Relaxed structures: Pm-3m KMgF3(110) on P31c Si3N4(10-10)

2 cells of KMgF3(110) on 1 of Si3N4(10-10), with [1-10] along [0001]; the film is strained by +0.5% and −2.0% in the plane and +0.6% along its normal. The learned potential PET-MAD placed the film on the substrate, for up to three pairs of terminations. DFT then relaxed up to 6 Å on each side of the interface, with the rest of the substrate held and the rest of the film rigid, and the same atoms of each slab alone.

The interface (42 F, 14 K, 14 Mg, 48 N and 36 Si atoms), relaxed in r2SCAN+rVV10:
154
Lattice="5.6136 0 0 0 7.7442 0 0 0 53.76" pbc="T T F"
N 0.843 6.242 6.752
N 1.518 1.291 6.936
N 2.784 3.973 7.333
Si 0.678 0.008 7.443
Si 1.839 5.329 7.635
Si 1.753 2.566 7.945
Si 4.159 3.574 8.603
N 0.137 2.799 8.84
N 5.445 0 8.986
N 3.015 2.407 9.142
N 1.544 5.553 9.309
N 4.273 5.07 9.507
Si 5.596 6.179 9.763
Si 5.58 1.431 10.031
Si 2.796 5.232 10.426
Si 2.785 2.238 10.792
N 1.443 1.181 11.005
N 4.348 1.651 11.292
N 2.494 3.848 11.396
N 0.181 6.541 11.45
N 2.994 6.516 11.545
Si 1.587 7.454 11.907
Si 4.447 6.429 12.492
Si 4.447 1.629 13.036
Si 2.806 4.094 13.064
N 4.337 4.9 13.309
N 1.644 0 13.614
N 4.45 0 13.614
N 0.218 2.452 13.635
N 3.025 2.452 13.593
N 1.53 4.9 13.919
Si 1.64 1.629 14.192
Si 5.612 4.094 14.163
Si 1.64 6.429 14.735
Si 4.447 7.431 15.313
N 0.218 6.5 15.727
N 3.025 6.536 15.748
N 5.298 3.872 15.849
N 1.53 1.687 15.925
N 4.337 1.158 16.23
Si 5.612 2.301 16.5
Si 5.612 5.221 16.884
Si 2.806 1.349 17.05
Si 2.806 6.173 17.434
N 1.53 5.03 17.704
N 4.337 5.559 18.009
N 2.491 0 18.085
N 3.025 2.628 18.207
N 0.218 2.664 18.186
Si 1.64 3.558 18.621
Si 4.447 2.557 19.199
Si 4.447 5.501 19.742
Si 2.806 0.222 19.771
N 4.337 1.028 20.015
N 1.644 3.872 20.32
N 4.45 3.872 20.32
N 0.218 6.324 20.341
N 3.025 6.324 20.299
N 1.53 1.028 20.625
Si 5.612 0.222 20.87
Si 1.64 5.501 20.898
Si 1.632 2.56 21.432
Si 4.436 3.565 22.019
N 0.208 2.626 22.422
N 3.004 2.681 22.449
N 1.544 5.57 22.638
N 5.307 7.727 22.559
N 4.344 5.031 22.939
Si 0.007 6.158 23.232
Si 5.606 1.343 23.564
Si 2.829 5.269 23.774
Si 2.767 2.35 24.131
N 1.503 1.178 24.432
N 4.316 1.705 24.645
N 2.5 3.919 24.806
N 0.233 6.483 24.928
N 3.072 6.559 24.918
Si 1.638 7.409 25.269
Si 4.474 6.416 26.035
Si 4.166 1.446 26.314
Si 2.955 4.017 26.47
F 1.688 7.647 26.878
N 4.607 0.055 27.044
N 3.125 2.456 26.986
N 4.218 5.018 26.955
F 1.59 4.524 27.358
Mg 5.444 4.396 28.617
F 5.596 2.396 28.763
Mg 5.468 0.423 28.884
K 2.733 6.331 28.97
F 0.087 6.269 29.094
K 2.568 2.4 29.33
F 4.079 4.324 30.214
F 1.28 0.496 30.325
F 4.088 0.5 30.307
F 1.275 4.312 30.322
K 5.5 2.446 31.703
Mg 2.7 4.358 31.716
K 5.521 6.243 31.707
F 2.717 6.285 31.72
Mg 2.7 0.463 31.768
F 2.718 2.409 31.858
F 1.296 0.459 33.147
F 4.115 0.457 33.143
F 1.309 4.361 33.149
F 4.121 4.361 33.119
Mg 5.511 0.473 34.553
K 2.704 2.409 34.553
F 5.511 2.409 34.553
Mg 5.511 4.346 34.553
K 2.704 6.282 34.553
F 5.511 6.282 34.553
F 1.301 0.473 35.957
F 4.108 0.473 35.957
F 1.301 4.346 35.957
F 4.108 4.346 35.957
Mg 2.704 0.473 37.361
F 2.704 2.409 37.361
K 5.511 2.409 37.361
Mg 2.704 4.346 37.361
F 2.704 6.282 37.361
K 5.511 6.282 37.361
F 1.301 0.473 38.766
F 4.108 0.473 38.766
F 1.301 4.346 38.766
F 4.108 4.346 38.766
Mg 5.511 0.473 40.17
K 2.704 2.409 40.17
F 5.511 2.409 40.17
Mg 5.511 4.346 40.17
K 2.704 6.282 40.17
F 5.511 6.282 40.17
F 1.301 0.473 41.575
F 4.108 0.473 41.575
F 1.301 4.346 41.575
F 4.108 4.346 41.575
Mg 2.699 0.474 42.997
F 2.714 2.41 42.984
K 5.475 2.407 42.958
Mg 2.699 4.346 42.997
F 2.714 6.282 42.984
K 5.475 6.279 42.958
F 1.214 0.474 44.285
F 1.214 4.346 44.285
F 4.01 0.475 44.513
F 4.01 4.347 44.513
Mg 5.572 0.475 45.735
Mg 5.572 4.348 45.735
F 5.254 2.411 45.881
F 5.254 6.283 45.881
K 2.592 2.414 46.007
K 2.592 6.286 46.007
F 1.313 0.477 47.022
F 1.313 4.349 47.022

The strained slab of Pm-3m KMgF3(110) alone (42 F, 14 K and 14 Mg atoms), relaxed in r2SCAN+rVV10:
70
Lattice="5.6136 0 0 0 7.7442 0 0 0 33.6" pbc="T T F"
F 1.326 0.48 7.157
F 1.325 4.355 7.158
K 2.584 2.418 8.145
K 2.583 6.29 8.156
F 5.26 2.417 8.286
F 5.258 6.289 8.289
Mg 5.568 0.481 8.419
Mg 5.566 4.353 8.419
F 3.993 0.481 9.629
F 3.991 4.352 9.627
F 1.189 0.48 9.889
F 1.187 4.352 9.89
Mg 2.691 0.48 11.155
F 2.703 2.416 11.168
K 5.474 2.415 11.196
Mg 2.69 4.351 11.155
F 2.704 6.288 11.166
K 5.47 6.289 11.194
F 4.122 0.479 12.548
F 4.123 4.351 12.547
F 1.318 0.478 12.611
F 1.319 4.351 12.611
Mg 5.506 0.477 13.99
K 2.7 2.413 13.99
F 5.506 2.413 13.99
Mg 5.506 4.35 13.99
K 2.7 6.286 13.99
F 5.506 6.286 13.99
F 1.296 0.477 15.395
F 4.103 0.477 15.395
F 1.296 4.35 15.395
F 4.103 4.35 15.395
Mg 2.7 0.477 16.799
F 2.7 2.413 16.799
K 5.506 2.413 16.799
Mg 2.7 4.35 16.799
F 2.7 6.286 16.799
K 5.506 6.286 16.799
F 1.296 0.477 18.203
F 4.103 0.477 18.203
F 1.296 4.35 18.203
F 4.103 4.35 18.203
Mg 5.506 0.477 19.607
K 2.7 2.413 19.607
F 5.506 2.413 19.607
Mg 5.506 4.35 19.607
K 2.7 6.286 19.607
F 5.506 6.286 19.607
F 1.296 0.477 21.012
F 4.103 0.477 21.012
F 1.296 4.35 21.012
F 4.103 4.35 21.012
Mg 2.694 0.478 22.435
F 2.709 2.414 22.422
K 5.471 2.411 22.395
Mg 2.694 4.35 22.435
F 2.709 6.286 22.422
K 5.471 6.283 22.395
F 1.21 0.478 23.723
F 1.21 4.35 23.723
F 4.005 0.479 23.95
F 4.005 4.351 23.95
Mg 5.568 0.479 25.172
Mg 5.568 4.352 25.172
F 5.25 2.415 25.318
F 5.25 6.287 25.318
K 2.587 2.418 25.444
K 2.587 6.29 25.444
F 1.309 0.481 26.459
F 1.309 4.353 26.459

The interface (42 F, 14 K, 14 Mg, 48 N and 36 Si atoms), relaxed in r2SCAN+rVV10:
154
Lattice="5.6136 0 0 0 7.7442 0 0 0 53.76" pbc="T T F"
Si 5.57 0.753 7.213
N 1.598 1.053 7.355
N 2.188 3.832 7.49
N 4.275 1.631 7.685
N 0.08 6.882 7.704
Si 2.639 2.337 7.837
N 2.951 6.314 8.061
Si 1.681 7.311 8.315
Si 2.659 4.718 8.805
Si 4.455 6.425 8.824
Si 4.406 1.581 9.503
N 4.346 4.861 9.5
N 2.893 2.305 9.654
N 0.167 2.429 9.992
N 1.585 7.73 9.985
N 4.462 7.704 9.998
N 1.467 4.974 10.118
Si 5.582 4.106 10.43
Si 1.6 1.611 10.516
Si 1.617 6.413 11.068
Si 4.442 7.4 11.671
N 0.223 6.506 12.09
N 3.018 6.502 12.067
N 1.53 1.687 12.237
N 5.298 3.872 12.162
N 4.337 1.158 12.542
Si 5.612 2.301 12.813
Si 5.612 5.221 13.197
Si 2.806 1.349 13.363
Si 2.806 6.173 13.746
N 1.53 5.03 14.017
N 4.337 5.559 14.322
N 2.491 0 14.397
N 3.025 2.628 14.52
N 0.218 2.664 14.499
Si 1.64 3.558 14.934
Si 4.447 2.557 15.512
Si 2.806 0.222 16.083
Si 4.447 5.501 16.055
N 4.337 1.028 16.328
N 1.644 3.872 16.633
N 4.45 3.872 16.633
N 3.025 6.324 16.612
N 0.218 6.324 16.654
N 1.53 1.028 16.938
Si 5.612 0.222 17.183
Si 1.64 5.501 17.211
Si 1.64 2.557 17.754
Si 4.447 3.558 18.332
N 0.218 2.628 18.746
N 3.025 2.664 18.767
N 5.298 0 18.869
N 1.53 5.559 18.944
N 4.337 5.03 19.249
Si 5.612 6.173 19.52
Si 5.612 1.349 19.904
Si 2.806 5.221 20.069
Si 2.806 2.301 20.453
N 1.53 1.158 20.724
N 4.359 1.722 21.038
N 2.519 3.883 21.139
N 0.21 6.498 21.201
N 3.036 6.5 21.196
Si 1.635 7.4 21.596
Si 4.432 6.409 22.222
Si 4.404 1.638 22.768
Si 2.78 4.113 22.864
N 4.273 4.982 23.224
N 4.41 0.005 23.282
N 2.966 2.441 23.291
N 1.632 7.724 23.256
N 0.062 2.362 23.669
Si 1.597 1.593 23.803
N 1.53 4.873 23.771
Si 1.652 6.45 24.431
Si 5.505 4.691 24.516
Si 4.473 7.315 24.949
N 0.149 6.314 25.237
Si 5.479 2.281 25.474
N 2.895 6.873 25.52
N 1.48 1.583 25.558
N 5.179 3.822 25.95
N 4.411 1.023 25.963
Si 2.74 0.71 26.169
F 2.562 4.087 27.132
F 2.483 0.531 27.764
Mg 4.184 4.277 28.023
K 1.351 5.978 28.045
F 4.325 6.295 28.219
F 4.385 2.334 28.501
K 1.387 2.582 28.607
Mg 4.319 0.42 28.677
F 0.317 0.364 29.679
F 0.065 4.412 29.698
F 2.908 4.372 29.813
F 3.121 0.446 30.147
F 1.448 2.41 31.219
Mg 1.485 4.367 31.201
Mg 1.517 0.451 31.288
K 4.291 2.498 31.273
K 4.311 6.174 31.257
F 1.481 6.275 31.307
F 0.026 0.479 32.603
F 0.075 4.334 32.637
F 2.878 4.327 32.657
F 2.821 0.491 32.761
Mg 4.289 0.471 34.076
K 1.482 2.407 34.076
F 4.289 2.407 34.076
Mg 4.289 4.343 34.076
K 1.482 6.28 34.076
F 4.289 6.28 34.076
F 0.079 0.471 35.48
F 2.886 0.471 35.48
F 0.079 4.343 35.48
F 2.886 4.343 35.48
Mg 1.482 0.471 36.884
F 1.482 2.407 36.884
K 4.289 2.407 36.884
Mg 1.482 4.343 36.884
F 1.482 6.28 36.884
K 4.289 6.28 36.884
F 0.079 0.471 38.289
F 2.886 0.471 38.289
F 0.079 4.343 38.289
F 2.886 4.343 38.289
Mg 4.289 0.471 39.693
K 1.482 2.407 39.693
F 4.289 2.407 39.693
Mg 4.289 4.343 39.693
K 1.482 6.28 39.693
F 4.289 6.28 39.693
F 0.079 0.471 41.097
F 2.886 0.471 41.097
F 0.079 4.343 41.097
F 2.886 4.343 41.097
Mg 1.488 0.472 42.52
F 1.473 2.408 42.507
K 4.325 2.405 42.481
Mg 1.488 4.344 42.52
F 1.473 6.28 42.507
K 4.325 6.277 42.481
F 2.972 0.472 43.808
F 2.972 4.344 43.808
F 0.177 0.473 44.036
F 0.177 4.345 44.036
Mg 4.228 0.474 45.258
Mg 4.228 4.346 45.258
F 4.546 2.409 45.404
F 4.546 6.281 45.404
K 1.595 2.412 45.53
K 1.595 6.284 45.53
F 2.873 0.475 46.545
F 2.873 4.347 46.545
